Relaxed surfaces of Tc2N (P63/mmc)

Miller indices refer to the conventional cell with roughly a = 2.8 Å, c = 9.7 Å. A slab's termination, or an adsorbate's site, needn't be the most stable one. Unless it was free, the lattice is the bulk crystal's, which may come from another functional.

A (0001) slab (8 N and 16 Tc atoms), relaxed in PBEsol:
24
Lattice="2.804 0 0 0 4.8568 0 0 0 33.7492" pbc="T T F"
N 1.402 4.128 7.549
Tc 0 3.231 8.546
Tc 1.402 0.844 8.632
Tc 0 1.608 10.668
Tc 1.402 4.035 10.655
N 0 3.226 11.991
N 1.402 0.792 12.112
Tc 0 1.615 13.415
Tc 1.402 4.025 13.415
Tc 1.402 0.798 15.514
Tc 0 3.231 15.498
N 0 1.611 16.848
N 1.402 4.039 16.901
Tc 0 3.226 18.236
Tc 1.402 0.803 18.251
Tc 0 1.596 20.334
Tc 1.402 4.043 20.334
N 0 3.221 21.637
N 1.402 0.797 21.758
Tc 0 1.607 23.094
Tc 1.402 4.036 23.081
Tc 0 3.273 25.117
Tc 1.402 0.802 25.204
N 0 1.699 26.201

A (0001) slab (4 N and 8 Tc atoms), relaxed in PBEsol with the first 6 atoms held:
12
Lattice="2.804 0 0 -1.402 2.4284 0 0 0 32.3785" pbc="T T F"
N 1.402 0.809 12.047
Tc 0 1.619 13.418
Tc 1.402 0.809 15.504
N 0 1.619 16.875
Tc 1.402 0.809 18.245
Tc 0 1.619 20.331
N 0 1.619 7.398
Tc 1.402 0.809 8.492
Tc 0 1.619 10.662
N 1.402 0.809 21.691
Tc 0 1.619 23.075
Tc 1.402 0.809 25.068
